Relaxed surfaces of MgHfSc2 (Pmm2)

Miller indices refer to the conventional cell with roughly a = 3.2 Å, b = 5.2 Å, c = 5.6 Å. A slab's termination, or an adsorbate's site, needn't be the most stable one. Unless it was free, the lattice is the bulk crystal's, which may come from another functional.

A (111) slab (10 Hf, 10 Mg and 20 Sc atoms, net moment 2.3 μB), relaxed in r2SCAN+rVV10 with the first 8 atoms held:
40
Lattice="7.6941 0 0 0.5097 9.9337 0 0 0 25.1823" pbc="T T F"
Sc 5.612 1.498 12.41
Mg 7.73 4.028 12.372
Sc 2.024 6.461 12.413
Mg 4.139 8.993 12.373
Sc 1.112 1.022 12.8
Hf 3.159 3.503 12.803
Sc 5.197 5.977 12.81
Hf 7.267 8.474 12.799
Sc 2.007 2.386 7.566
Mg 4.126 4.85 7.562
Sc 6.109 7.35 7.567
Mg 0.536 9.817 7.561
Sc 5.205 1.868 7.956
Sc 1.611 6.834 7.959
Hf 7.281 4.47 8.123
Hf 3.69 9.436 8.121
Mg 7.721 1.963 9.95
Sc 2.018 4.421 10
Mg 4.13 6.93 9.95
Sc 6.121 9.39 9.997
Hf 3.168 1.501 10.297
Hf 7.266 6.469 10.302
Sc 5.234 3.952 10.366
Sc 1.643 8.92 10.364
Mg 3.622 1.047 14.825
Sc 5.591 3.506 14.825
Mg 7.717 6.022 14.834
Sc 1.997 8.479 14.812
Sc 1.089 3.001 15.24
Sc 5.172 7.976 15.241
Hf 6.771 0.605 15.281
Hf 3.184 5.568 15.299
Mg 3.608 3.05 17.227
Mg 7.701 8.03 17.209
Sc 1.513 0.552 17.253
Sc 5.607 5.555 17.274
Hf 6.766 2.603 17.42
Hf 3.138 7.56 17.43
Sc 4.735 0.104 17.607
Sc 1.143 5.095 17.613

A (012) slab (10 Hf, 10 Mg and 20 Sc atoms), relaxed in r2SCAN+rVV10 with the first 8 atoms held:
40
Lattice="3.152 0 0 0 23.8424 0 0 0 25.3616" pbc="T T F"
Sc 1.576 0.781 12.477
Hf 0 6.73 12.455
Sc 1.576 12.691 12.457
Hf 0 18.655 12.462
Mg 0 9.907 12.826
Mg 0 21.831 12.825
Sc 1.576 3.987 12.907
Sc 1.576 15.914 12.904
Hf 0 4.038 7.643
Hf 0 15.962 7.642
Sc 1.576 10.09 7.712
Sc 1.576 22.014 7.719
Mg 0 7.241 7.878
Mg 0 19.165 7.879
Sc 1.576 1.447 8.006
Sc 1.576 13.368 8
Sc 1.576 5.43 9.939
Sc 1.576 17.355 9.941
Hf 0 11.422 9.951
Hf 0 23.345 9.96
Mg 0 2.647 10.381
Sc 1.576 8.65 10.414
Mg 0 14.568 10.376
Sc 1.576 20.573 10.417
Hf 0 2.165 14.968
Sc 1.576 8.124 14.96
Hf 0 14.086 14.956
Sc 1.576 20.049 14.965
Mg 0 5.323 15.304
Mg 0 17.244 15.302
Sc 1.576 11.286 15.384
Sc 1.576 23.206 15.395
Sc 1.576 3.481 17.305
Hf 0 9.408 17.343
Sc 1.576 15.399 17.298
Hf 0 21.327 17.352
Mg 0 0.665 17.783
Sc 1.576 6.791 17.782
Mg 0 12.585 17.773
Sc 1.576 18.707 17.784

A (121) slab (12 Hf, 12 Mg and 24 Sc atoms, net moment 0.1 μB), relaxed in r2SCAN+rVV10 with the first 16 atoms held:
48
Lattice="8.3147 0 0 -3.1129 11.7865 0 0 0 25.1489" pbc="T T F"
Sc 2.546 0.491 11.308
Hf 3.863 3.454 11.3
Sc 5.162 6.399 11.3
Hf -1.856 9.342 11.302
Sc 6.729 2.199 11.949
Mg -0.226 5.205 11.918
Sc 1.011 8.094 11.945
Mg 2.373 11.099 11.916
Sc 1.351 2.704 13.208
Hf 2.668 5.667 13.199
Sc 3.967 8.612 13.2
Hf -3.051 11.555 13.202
Mg 4.291 1.525 13.815
Sc 5.534 4.412 13.849
Mg -1.421 7.418 13.818
Sc -0.184 10.307 13.845
Sc 7.478 1.9 7.627
Sc 1.765 7.796 7.625
Hf 0.35 4.991 7.781
Hf 2.942 10.891 7.783
Mg 2.231 0.641 8.132
Sc 3.381 3.63 8.146
Mg 4.832 6.534 8.13
Sc -2.338 9.525 8.148
Hf 5.062 1.249 9.477
Sc 6.351 4.114 9.495
Hf -0.648 7.139 9.469
Sc 0.631 10.006 9.495
Mg 0.976 2.946 10.011
Sc 2.19 5.852 10.047
Mg 3.572 8.84 10.009
Sc 4.787 11.744 10.05
Sc 0.108 4.931 15.123
Sc 2.709 10.826 15.122
Hf 7.188 2.059 15.244
Hf 1.481 7.952 15.237
Sc 1.73 0.764 15.648
Sc 4.333 6.66 15.646
Mg 3.111 3.717 15.703
Mg 5.711 9.61 15.708
Hf 6.02 4.248 16.839
Hf 0.309 10.137 16.835
Sc 4.679 1.328 17.008
Sc -1.028 7.221 17.007
Mg 7.689 0.04 17.52
Sc 0.57 3.005 17.534
Mg 1.979 5.932 17.517
Sc 3.165 8.898 17.535

A (010) slab (4 Hf, 4 Mg and 8 Sc atoms, net moment 0.1 μB), relaxed in r2SCAN+rVV10 with the first 8 atoms held:
16
Lattice="3.152 0 0 0 11.2357 0 0 0 22.8891" pbc="T T F"
Sc 1.576 0.959 10.132
Hf 0 3.752 10.132
Sc 1.576 6.554 10.132
Hf 0 9.361 10.132
Sc 1.576 2.849 12.757
Mg 0 5.568 12.762
Sc 1.576 8.467 12.764
Mg 0 11.186 12.759
Mg 0 0.016 7.53
Mg 0 5.635 7.521
Sc 1.576 2.901 7.65
Sc 1.576 8.515 7.653
Hf 0 3.733 15.241
Hf 0 9.353 15.244
Sc 1.576 1.02 15.407
Sc 1.576 6.635 15.412

A (131) slab (16 Hf, 16 Mg and 32 Sc atoms, net moment 0.1 μB), relaxed in r2SCAN+rVV10 with the first 24 atoms held:
64
Lattice="9.9468 0 0 2.3506 12.667 0 0 0 26.589" pbc="T T F"
Mg 3.587 0.947 11.673
Sc 4.126 4.043 11.701
Mg 4.764 7.281 11.675
Sc 5.298 10.377 11.695
Hf 8.001 0.171 11.935
Sc 8.579 3.324 11.94
Hf 9.181 6.511 11.933
Sc 9.767 9.676 11.934
Mg 1.59 2.887 13.151
Sc 2.129 5.982 13.178
Mg 2.767 9.22 13.153
Sc 3.301 12.317 13.173
Hf 6.003 2.11 13.413
Sc 6.581 5.264 13.417
Hf 7.183 8.45 13.411
Sc 7.77 11.615 13.411
Mg 9.539 4.826 14.628
Mg 10.716 11.159 14.631
Sc 8.899 1.589 14.651
Sc 10.078 7.922 14.656
Sc 3.421 0.887 14.889
Hf 4.006 4.049 14.891
Sc 4.584 7.203 14.895
Hf 5.186 10.389 14.888
Sc 5.756 3.738 7.693
Sc 6.932 10.071 7.69
Hf 5.092 0.703 7.872
Hf 6.273 7.035 7.872
Sc 8.132 0.142 8.773
Mg 8.81 3.322 8.766
Sc 9.311 6.474 8.775
Mg 9.987 9.654 8.763
Sc 3.677 5.778 8.905
Sc 4.848 12.113 8.897
Hf 3.205 2.6 9.019
Hf 4.383 8.93 9.021
Mg 6.776 5.28 10.238
Mg 7.949 11.613 10.233
Sc 6.119 2.072 10.291
Sc 7.299 8.408 10.288
Hf 1.207 4.588 10.534
Hf 2.388 10.924 10.528
Sc 0.608 1.355 10.571
Sc 1.789 7.687 10.576
Sc 6.868 3.551 16.013
Sc 8.057 9.883 16.014
Mg 6.359 0.424 16.11
Mg 7.525 6.758 16.094
Sc 1.375 2.799 16.395
Sc 2.539 9.119 16.388
Hf 1.96 6.083 16.467
Hf 3.164 12.418 16.454
Sc 4.873 5.497 17.533
Sc 6.087 11.828 17.53
Hf 8.811 1.651 17.638
Mg 4.409 2.353 17.643
Hf 9.962 7.988 17.642
Mg 5.584 8.687 17.624
Sc 9.305 4.828 17.819
Sc 10.506 11.165 17.832
Mg 2.311 4.296 18.931
Mg 3.511 10.631 18.912
Sc 1.509 1.137 18.997
Sc 2.652 7.494 19.007

A (013) slab (6 Hf, 6 Mg and 12 Sc atoms, net moment 2.6 μB), relaxed in r2SCAN+rVV10 with the first 8 atoms held:
24
Lattice="3.152 0 0 0 16.7424 0 0 0 24.6964" pbc="T T F"
Hf 0 3.735 11.028
Sc 1.576 0.959 11.059
Mg 0 6.822 11.856
Sc 1.576 9.636 11.926
Sc 1.576 12.743 12.825
Hf 0 15.522 12.784
Mg 0 1.867 13.621
Sc 1.576 4.675 13.668
Hf 0 13.448 7.644
Sc 1.576 10.835 7.683
Mg 0 16.636 8.32
Sc 1.576 2.756 8.607
Sc 1.576 5.947 9.344
Hf 0 8.717 9.368
Sc 1.576 14.568 10.085
Mg 0 11.761 10.157
Sc 1.576 7.758 14.6
Hf 0 10.582 14.585
Sc 1.576 16.501 15.306
Mg 0 13.691 15.417
Hf 0 5.601 16.227
Sc 1.576 2.954 16.269
Sc 1.576 11.417 17.003
Mg 0 8.664 17.158

A (011) slab (4 Hf, 4 Mg and 8 Sc atoms, net moment 0.6 μB), relaxed in r2SCAN+rVV10 with the first 6 atoms held:
16
Lattice="3.152 0 0 0 7.6941 0 0 0 29.0541" pbc="T T F"
Sc 1.576 3.006 11.969
Mg 0 0.474 13.197
Hf 0 5.045 13.877
Sc 1.576 2.592 15.177
Sc 1.576 7.091 15.792
Mg 0 4.574 17.038
Sc 1.576 2.198 7.729
Sc 1.576 6.617 8.227
Mg 0 4.134 9.478
Hf 0 0.921 9.942
Sc 1.576 6.177 11.358
Hf 0 1.452 17.713
Sc 1.576 6.679 19.037
Sc 1.576 3.478 19.566
Mg 0 0.955 20.948
Hf 0 5.42 21.288

A (031) slab (8 Hf, 8 Mg and 16 Sc atoms, net moment 1.5 μB), relaxed in r2SCAN+rVV10 with the first 12 atoms held:
32
Lattice="3.152 0 0 0 17.6544 0 0 0 28.1195" pbc="T T F"
Hf 0 6.588 11.682
Sc 1.576 17.244 12.249
Sc 1.576 9.294 12.526
Mg 0 2.184 13.063
Hf 0 11.959 13.357
Sc 1.576 4.951 13.928
Sc 1.576 14.635 14.192
Mg 0 7.547 14.733
Hf 0 17.314 15.027
Sc 1.576 10.316 15.595
Sc 1.576 2.365 15.871
Mg 0 12.91 16.409
Sc 1.576 11.008 7.651
Mg 0 3.764 8.183
Hf 0 13.485 8.466
Sc 1.576 6.569 9.043
Sc 1.576 16.317 9.118
Mg 0 9.17 9.758
Hf 0 1.177 10.106
Sc 1.576 11.891 10.594
Sc 1.576 3.927 10.828
Mg 0 14.49 11.357
Hf 0 5.024 16.76
Sc 1.576 15.608 17.251
Sc 1.576 7.741 17.558
Mg 0 0.578 18.13
Hf 0 10.452 18.257
Sc 1.576 3.487 18.845
Sc 1.576 12.98 19.346
Mg 0 6.15 19.81
Hf 0 15.575 19.797
Sc 1.576 9.083 20.378

A (103) slab (14 Hf, 14 Mg and 28 Sc atoms, net moment 4 μB), relaxed in r2SCAN+rVV10 with the first 24 atoms held:
56
Lattice="10.5145 0 0 -5.2572 10.9988 0 0 0 24.7371" pbc="T T F"
Mg -0.001 5.445 10.72
Mg 5.259 5.445 10.72
Sc 2.629 3.586 10.763
Sc 7.886 3.575 10.783
Hf -2.629 9.087 10.761
Hf 2.629 9.083 10.768
Sc 0.003 10.899 10.797
Sc 5.254 10.899 10.797
Mg -0.001 8.155 12.33
Mg 5.259 8.155 12.33
Hf 2.629 0.798 12.371
Hf 7.886 0.794 12.378
Sc -0.003 2.61 12.407
Sc 5.26 2.61 12.407
Sc -2.629 6.284 12.393
Sc 2.629 6.296 12.373
Mg -0.001 10.865 13.94
Mg 5.259 10.865 13.94
Hf 2.629 3.508 13.981
Hf 7.886 3.503 13.988
Sc -0.003 5.319 14.017
Sc 5.26 5.319 14.017
Sc -2.629 8.994 14.003
Sc 2.629 9.006 13.983
Sc -0.001 5.69 7.602
Sc 5.258 5.69 7.602
Sc -2.629 8.753 7.594
Sc 2.629 8.754 7.596
Mg 0.001 10.86 7.557
Mg 5.256 10.86 7.557
Hf 2.629 3.759 7.736
Hf 7.886 3.757 7.749
Mg 0 2.76 9.05
Mg 5.258 2.76 9.05
Sc 2.629 0.808 9.223
Sc 7.886 0.809 9.228
Hf -2.629 6.322 9.281
Hf 2.629 6.321 9.278
Sc 0.001 8.223 9.261
Sc 5.257 8.223 9.261
Sc 2.629 0.665 15.548
Sc 7.886 0.675 15.541
Hf -2.629 6.246 15.52
Hf 2.629 6.251 15.488
Sc -0.006 8.137 15.528
Sc 5.263 8.137 15.528
Mg -0.004 2.585 15.569
Mg 5.261 2.585 15.569
Hf 2.629 8.722 17.042
Sc 7.886 3.534 17.052
Sc 2.629 3.598 17.084
Hf -2.629 8.703 17.056
Mg -0.015 5.721 17.249
Mg 5.272 5.721 17.249
Sc 0.02 10.742 17.186
Sc 5.237 10.742 17.186

A (113) slab (14 Hf, 14 Mg and 28 Sc atoms, net moment 3.1 μB), relaxed in r2SCAN+rVV10 with the first 20 atoms held:
56
Lattice="9.9468 0 0 -1.5621 12.1595 0 0 0 25.7806" pbc="T T F"
Mg 4.023 3.786 11.307
Mg 3.243 9.864 11.307
Sc 9.335 0.741 11.38
Sc 8.557 6.816 11.382
Sc 3.857 0.674 12.118
Hf 8.436 3.713 12.123
Sc 3.063 6.752 12.137
Hf 7.66 9.793 12.116
Mg 6.02 5.677 12.846
Mg 5.241 11.754 12.847
Sc 1.386 2.632 12.92
Sc 0.608 8.707 12.922
Sc 5.854 2.564 13.657
Hf 0.487 5.604 13.662
Sc 5.06 8.642 13.676
Hf -0.289 11.684 13.656
Mg 8.801 1.486 14.386
Mg 8.018 7.568 14.385
Sc 3.383 4.523 14.459
Sc 2.606 10.597 14.461
Sc 6.786 0.722 7.648
Sc 6.008 6.797 7.652
Sc 4.589 3.034 8.324
Sc 3.815 9.11 8.323
Mg 9.165 5.952 8.374
Mg 8.379 12.033 8.375
Sc 8.855 2.855 9.12
Sc 8.071 8.933 9.118
Hf 3.673 6.028 9.188
Hf 2.89 12.104 9.177
Mg 1.972 1.912 9.797
Mg 1.192 7.994 9.798
Sc 6.563 4.863 9.871
Sc 5.78 10.947 9.868
Hf 6.394 1.754 10.464
Hf 5.617 7.835 10.467
Sc 1.031 4.845 10.695
Sc 0.252 10.925 10.688
Hf 3.227 1.386 15.166
Sc 7.782 4.418 15.216
Hf 2.46 7.491 15.166
Sc 6.973 10.503 15.23
Sc 6.178 0.38 15.789
Sc 5.421 6.436 15.795
Mg 0.908 3.382 16.028
Mg 0.123 9.476 16.003
Hf 5.237 3.25 16.692
Sc -0.222 6.319 16.749
Hf 4.456 9.253 16.728
Sc 0.524 0.213 16.762
Sc 8.055 2.297 17.475
Mg 3.22 5.645 17.531
Sc 7.309 8.398 17.46
Mg 2.445 11.642 17.518
Hf 6.884 5.203 17.987
Hf 6.035 11.26 18.001

A (021) slab (10 Hf, 10 Mg and 20 Sc atoms, net moment 0.1 μB), relaxed in r2SCAN+rVV10 with the first 16 atoms held:
40
Lattice="3.152 0 0 0 24.8096 0 0 0 26.1361" pbc="T T F"
Sc 1.576 7.667 11.114
Sc 1.576 20.075 11.108
Hf 0 2.276 11.49
Hf 0 14.689 11.493
Mg 0 10.132 12.262
Mg 0 22.535 12.264
Sc 1.576 4.843 12.691
Sc 1.576 17.227 12.681
Sc 1.576 0.351 13.495
Sc 1.576 12.759 13.489
Hf 0 7.372 13.874
Hf 0 19.769 13.871
Mg 0 2.816 14.643
Mg 0 15.219 14.645
Sc 1.576 9.911 15.062
Sc 1.576 22.337 15.072
Mg 0 12.396 7.649
Mg 0 24.803 7.65
Sc 1.576 7.154 8.082
Sc 1.576 19.565 8.076
Sc 1.576 2.658 8.847
Sc 1.576 15.062 8.847
Hf 0 9.543 9.184
Hf 0 21.95 9.183
Mg 0 5.101 9.929
Mg 0 17.51 9.922
Sc 1.576 12.172 10.289
Sc 1.576 24.575 10.291
Sc 1.576 17.811 15.849
Sc 1.576 5.407 15.854
Hf 0 12.527 16.149
Hf 0 0.13 16.157
Mg 0 7.916 17.13
Mg 0 20.32 17.125
Sc 1.576 2.507 17.565
Sc 1.576 14.898 17.561
Sc 1.576 10.799 18.011
Sc 1.576 23.205 18.017
Hf 0 5.008 18.362
Hf 0 17.405 18.354

A (101) slab (8 Hf, 8 Mg and 16 Sc atoms, net moment 0.2 μB), relaxed in r2SCAN+rVV10 with the first 16 atoms held:
32
Lattice="8.3147 0 0 -1.6665 8.1459 0 0 0 24.1835" pbc="T T F"
Sc 1.697 2.008 10.25
Hf 2.525 8.118 10.249
Hf -0.794 4.041 10.253
Sc 5.037 6.068 10.261
Mg 7.085 1.002 11.142
Mg 2.096 5.077 11.142
Sc 4.654 2.992 11.186
Sc -0.341 7.06 11.186
Hf 2.996 0.948 12.998
Sc 0.503 2.983 12.999
Hf 6.326 5.016 13.002
Sc 3.842 7.043 13.01
Mg 5.89 1.977 13.891
Sc 3.459 3.967 13.935
Mg 0.901 6.052 13.891
Sc -1.536 8.035 13.935
Sc 2.992 0.951 7.547
Sc 6.314 5.026 7.553
Hf 0.384 3.079 7.761
Hf 3.71 7.151 7.771
Mg 3.36 4.043 8.354
Mg -1.63 8.117 8.354
Sc 5.897 1.974 8.496
Sc 0.905 6.046 8.496
Hf 1.763 1.954 15.573
Hf 5.091 6.024 15.582
Sc -0.71 3.972 15.695
Sc 2.616 8.044 15.694
Mg 4.711 2.938 16.511
Mg -0.277 7.014 16.511
Sc 7.252 0.865 16.6
Sc 2.263 4.94 16.6

A (023) slab (14 Hf, 14 Mg and 28 Sc atoms, net moment 0.2 μB), relaxed in r2SCAN+rVV10 with the first 24 atoms held:
56
Lattice="3.152 0 0 0 38.7292 0 0 0 24.9186" pbc="T T F"
Sc 1.576 5.944 10.55
Sc 1.576 9.197 10.581
Sc 1.576 25.322 10.569
Sc 1.576 28.556 10.585
Hf 0 0.031 11.311
Mg 0 3.229 11.273
Hf 0 19.4 11.318
Mg 0 22.596 11.271
Sc 1.576 13.485 12.076
Sc 1.576 16.738 12.106
Sc 1.576 32.863 12.094
Sc 1.576 36.098 12.11
Hf 0 7.572 12.836
Mg 0 10.771 12.798
Hf 0 26.942 12.843
Mg 0 30.138 12.796
Sc 1.576 1.675 13.619
Sc 1.576 4.91 13.635
Sc 1.576 21.027 13.601
Sc 1.576 24.28 13.631
Mg 0 18.312 14.323
Mg 0 37.679 14.321
Hf 0 15.114 14.361
Hf 0 34.483 14.368
Sc 1.576 10.337 7.67
Sc 1.576 29.703 7.675
Sc 1.576 13.614 7.801
Sc 1.576 32.977 7.807
Mg 0 7.493 8.254
Mg 0 26.863 8.258
Hf 0 4.271 8.424
Hf 0 23.642 8.43
Sc 1.576 1.706 9.12
Sc 1.576 21.078 9.119
Sc 1.576 17.778 9.195
Sc 1.576 37.138 9.194
Hf 0 11.909 9.749
Hf 0 31.274 9.757
Mg 0 15.128 9.888
Mg 0 34.489 9.893
Sc 1.576 9.205 15.002
Sc 1.576 28.574 15.01
Sc 1.576 12.387 15.132
Sc 1.576 31.756 15.137
Hf 0 3.291 15.823
Hf 0 22.655 15.805
Mg 0 6.549 15.897
Mg 0 25.909 15.9
Sc 1.576 16.686 16.519
Sc 1.576 36.055 16.522
Sc 1.576 0.754 16.572
Sc 1.576 20.115 16.566
Hf 0 10.722 17.103
Hf 0 30.093 17.109
Mg 0 13.898 17.352
Mg 0 33.267 17.358

A (001) slab (4 Hf, 4 Mg and 8 Sc atoms), relaxed in r2SCAN+rVV10 with the first 8 atoms held:
16
Lattice="3.152 0 0 0 10.5145 0 0 0 24.3461" pbc="T T F"
Mg 0 0.001 10.219
Mg 0 5.256 10.219
Sc 1.576 2.629 11.228
Sc 1.576 7.886 11.205
Sc 1.576 0.003 13.118
Sc 1.576 5.254 13.118
Hf 0 2.629 14.02
Hf 0 7.886 14.012
Sc 1.576 0.003 7.575
Sc 1.576 5.255 7.575
Hf 0 7.886 8.448
Hf 0 2.629 8.461
Mg 0 0 15.858
Mg 0 5.257 15.858
Sc 1.576 2.629 16.603
Sc 1.576 7.886 16.596
